Relaxed structures: CF on PdS2

In the stack, the two sheets are strained by up to about 3% to share a cell.

The stack (C30F30Pd6S12), relaxed in r2SCAN+rVV10:
78
Lattice="7.7268 0 0 3.7384 11.3729 0 0 0 21.4656" pbc="T T F"
S 4.97 1.922 6.978
S 1.876 2.698 6.98
S 8.791 5.714 6.978
S 5.699 6.487 6.982
S 4.884 9.504 6.977
S 9.521 10.28 6.984
Pd 3.865 0 7.654
Pd 3.822 3.789 7.652
Pd 7.687 3.792 7.653
Pd 3.781 7.582 7.652
Pd 7.643 7.58 7.652
Pd 3.738 11.371 7.655
S 1.946 1.097 8.301
S 6.577 1.87 8.311
S 5.765 4.885 8.306
S 2.674 5.659 8.311
S 9.589 8.678 8.308
S 6.492 9.448 8.308
F 1.589 0.927 11.235
F 4.164 0.928 11.226
F 6.74 0.925 11.232
F 2.852 3.203 11.226
F 5.428 3.202 11.228
F 8.004 3.203 11.226
F 4.117 5.479 11.228
F 6.692 5.479 11.232
F 9.266 5.478 11.232
F 2.803 7.751 11.229
F 5.38 7.751 11.227
F 7.953 7.753 11.227
F 4.066 10.026 11.226
F 6.641 10.03 11.234
F 9.217 10.027 11.229
C 1.59 0.928 12.612
C 4.166 0.928 12.604
C 6.742 0.928 12.609
C 2.853 3.203 12.603
C 5.428 3.203 12.606
C 8.004 3.203 12.605
C 4.116 5.478 12.606
C 6.692 5.478 12.608
C 9.266 5.478 12.608
C 2.803 7.752 12.606
C 5.379 7.752 12.604
C 7.954 7.753 12.605
C 4.066 10.027 12.604
C 6.642 10.028 12.611
C 9.217 10.027 12.606
C 0.309 0.17 13.091
C 2.885 0.17 13.092
C 5.461 0.17 13.089
C 1.573 2.444 13.089
C 4.147 2.444 13.087
C 6.724 2.444 13.088
C 2.835 4.719 13.089
C 5.411 4.719 13.089
C 7.986 4.719 13.09
C 4.098 6.993 13.088
C 6.674 6.993 13.089
C 9.249 6.993 13.089
C 5.361 9.268 13.088
C 7.936 9.268 13.089
C 10.512 9.268 13.088
F 0.308 0.17 14.467
F 2.888 0.17 14.468
F 5.46 0.17 14.465
F 1.573 2.447 14.464
F 4.146 2.444 14.463
F 6.725 2.446 14.464
F 2.837 4.717 14.465
F 5.41 4.719 14.465
F 7.986 4.718 14.466
F 4.098 6.994 14.464
F 6.675 6.994 14.465
F 9.249 6.994 14.464
F 5.358 9.267 14.464
F 7.936 9.267 14.465
F 10.514 9.267 14.464
